Relaxed surfaces of SrAg2In3 (C2/m)

Miller indices refer to the conventional cell with roughly a = 18.5 Å, b = 4.6 Å, c = 11.4 Å, beta = 106.0°. A slab's termination, or an adsorbate's site, needn't be the most stable one. Unless it was free, the lattice is the bulk crystal's, which may come from another functional.

A (11-3) slab (24 Ag, 36 In and 12 Sr atoms), relaxed in r2SCAN:
72
Lattice="9.4319 0 0 3.0068 16.5396 0 0 0 25.5901" pbc="T T F"
Ag 1.93 4.99 7.946
In 2.582 2.316 8.031
Ag 2.375 11.588 7.966
Ag 6.63 6.378 8.244
In 9.389 6.925 8.183
In 9.806 13.572 8.233
In 7.308 0.048 8.278
In 3.323 14.261 8.28
In 5.048 11.584 8.409
Sr 8.471 3.437 8.54
Sr 3.463 8.079 8.548
In 6.887 9.161 8.485
In 9.771 9.876 8.509
Sr 6.7 15.171 8.723
Ag 0.709 0.44 8.924
Ag 5.168 1.807 8.911
In 4.585 4.637 8.919
Ag 7.773 11.92 9.011
In 1.424 5.411 10.714
Ag 10.798 14.769 10.687
Ag 10.302 8.176 10.773
Ag 5.405 9.622 10.958
In 5.739 0.167 11.166
In 6.155 3.353 11.201
In 5.788 12.428 11.24
In 8.674 0.94 11.334
In 8.228 10.111 11.339
Sr 2.365 11.433 11.266
In 4.038 14.955 11.28
Sr 7.23 6.701 11.381
In 8.721 13.176 11.526
Sr 2.635 1.931 11.566
Ag 4.014 5.232 11.788
Ag 8.948 3.734 11.914
In 3.404 8.018 12.066
Ag 6.689 15.134 12.131
Ag 6.644 1.643 13.459
In 9.928 8.76 13.525
Ag 4.384 13.043 13.677
Ag 9.318 11.546 13.802
Sr 10.698 14.846 14.024
In 4.611 3.602 14.064
Sr 6.102 10.077 14.209
In 9.294 1.823 14.31
In 7.544 4.349 14.35
Sr 1.535 5.345 14.324
In 5.104 6.667 14.251
In 4.658 15.838 14.256
In 4.587 0.071 14.425
In 7.177 13.425 14.389
Ag 7.927 7.155 14.632
Ag 3.03 8.601 14.817
Ag 2.534 2.008 14.903
In 2.476 11.367 14.876
Ag 5.56 4.858 16.579
In 8.747 12.141 16.671
Ag 8.164 14.97 16.679
Ag 3.192 16.338 16.667
Sr 6.632 1.606 16.867
Sr 9.869 8.698 17.042
Sr 4.861 13.34 17.05
In 3.562 6.902 17.081
In 6.445 7.616 17.105
In 8.285 5.194 17.181
In 3.017 0.19 17.312
In 0.577 2.516 17.31
Ag 6.703 10.4 17.346
In 3.526 3.206 17.357
In 3.943 9.853 17.407
Ag 1.525 5.189 17.624
Ag 11.402 11.788 17.644
In 10.75 14.462 17.559

A (010) slab (30 Ag, 45 In and 15 Sr atoms), relaxed in r2SCAN:
90
Lattice="11.2703 0 0 5.1989 17.5483 0 0 0 24.5365" pbc="T T F"
In 4.14 6.43 7.43
In 12.329 11.118 7.43
In 7.559 0.818 7.522
In 8.911 16.731 7.522
In 7.961 3.749 7.59
In 8.235 8.774 7.55
In 8.509 13.799 7.59
Ag 6.918 6.323 7.674
Ag 11.219 8.49 7.713
Ag 5.25 9.058 7.713
Ag 9.552 11.225 7.674
In 12.54 6.013 7.8
In 3.929 11.535 7.8
Sr 0 0 7.916
Sr 4.271 2.749 7.866
Ag 10.812 3.846 7.901
Ag 5.657 13.702 7.901
Sr 12.198 14.799 7.866
In 5.635 0 9.806
Ag 2.637 0.432 9.91
In 9.654 2.236 9.93
In 1.333 2.927 9.946
In 15.136 14.622 9.946
In 6.816 15.312 9.93
Ag 13.832 17.116 9.91
Ag 6.813 2.498 10.047
In 5.759 5.033 9.989
Ag 2.933 5.258 9.984
Sr 9.63 6.068 9.986
In 6.39 7.98 10.025
Sr 2.599 8.774 9.951
In 10.079 9.568 10.025
Sr 6.84 11.48 9.986
Ag 13.536 12.291 9.984
In 10.711 12.515 9.989
Ag 9.656 15.05 10.047
Sr 0 0 12.268
In 7.408 0.663 12.268
Sr 4.109 2.787 12.268
Ag 11.007 3.458 12.268
In 8.184 3.705 12.268
In 12.521 5.814 12.268
Ag 7.086 6.205 12.268
In 4.195 6.597 12.268
Ag 11.264 8.294 12.268
In 8.235 8.774 12.268
Ag 5.205 9.255 12.268
In 12.274 10.951 12.268
Ag 9.383 11.343 12.268
In 3.948 11.734 12.268
In 8.285 13.843 12.268
Ag 5.462 14.091 12.268
Sr 12.361 14.761 12.268
In 9.061 16.886 12.268
Ag 6.813 2.498 14.489
In 5.759 5.033 14.548
In 6.39 7.98 14.511
In 10.079 9.568 14.511
In 10.711 12.515 14.548
Ag 9.656 15.05 14.489
Ag 2.637 0.432 14.626
In 9.654 2.236 14.606
In 1.333 2.927 14.59
Ag 2.933 5.258 14.552
Sr 9.63 6.068 14.55
Sr 2.599 8.774 14.586
Sr 6.84 11.48 14.55
Ag 13.536 12.291 14.552
In 15.136 14.622 14.59
In 6.816 15.312 14.606
Ag 13.832 17.116 14.626
In 5.635 0 14.73
Sr 0 0 16.621
Ag 10.812 3.846 16.635
Ag 5.657 13.702 16.635
Sr 4.271 2.749 16.67
In 12.54 6.013 16.736
In 3.929 11.535 16.736
Sr 12.198 14.799 16.67
Ag 11.219 8.49 16.823
Ag 5.25 9.058 16.823
In 7.961 3.749 16.946
Ag 6.918 6.323 16.863
Ag 9.552 11.225 16.863
In 8.509 13.799 16.946
In 7.559 0.818 17.014
In 8.235 8.774 16.986
In 8.911 16.731 17.014
In 4.14 6.43 17.107
In 12.329 11.118 17.107

A (100) slab (12 Ag, 18 In and 6 Sr atoms), relaxed in r2SCAN:
36
Lattice="4.5683 0 0 0 11.2703 0 0 0 31.6445" pbc="T T F"
In 0 3.21 7.523
Ag 0 0.232 8.084
In 2.284 9.934 8.659
Ag 2.284 4.487 8.75
Sr 0 7.111 8.797
In 2.284 1.639 9.085
In 0 3.691 10.607
Ag 2.284 8.638 11.091
In 2.284 5.597 11.345
Sr 0 0.024 11.442
Ag 2.284 2.637 11.897
In 0 7.439 12.228
In 2.284 9.717 13.71
Ag 2.284 6.831 13.926
Sr 0 4.15 14.15
In 2.284 1.341 14.357
Ag 0 10.978 14.977
In 0 8.125 15.197
In 2.284 5.745 16.447
Ag 2.284 2.892 16.667
In 0 1.259 17.288
Sr 2.284 9.719 17.494
Ag 0 7.038 17.718
In 0 4.153 17.934
In 2.284 6.431 19.417
Ag 0 11.233 19.747
Sr 2.284 2.575 20.202
In 0 8.273 20.299
Ag 0 5.232 20.553
In 2.284 10.179 21.038
In 0 0.96 22.559
Sr 2.284 6.759 22.847
Ag 0 9.383 22.894
In 0 3.936 22.985
Ag 2.284 2.368 23.561
In 2.284 10.66 24.122

A (001) slab (6 Ag, 9 In and 3 Sr atoms), relaxed in r2SCAN with the first 6 atoms held:
18
Lattice="4.5683 0 0 -2.2841 9.1511 0 0 0 25.345" pbc="T T F"
In 2.284 6.461 11.219
In 0 0.33 11.494
Sr 0 3.828 12.073
Ag 2.284 1.204 12.934
In 0 7.498 13.166
Ag 2.284 5.867 13.992
Sr 2.279 8.499 8.046
In -0.004 2.827 8.225
In -0.011 5.84 8.478
Ag 2.274 4.388 9.351
In 2.285 1.651 9.874
Ag -0.002 7.996 10.315
In 2.286 3.252 14.935
Sr 2.285 9.141 15.243
In 0 5.627 15.739
Ag 0.002 2.952 16.669
Ag 0.003 7.926 17.256
In 2.287 1.533 17.468
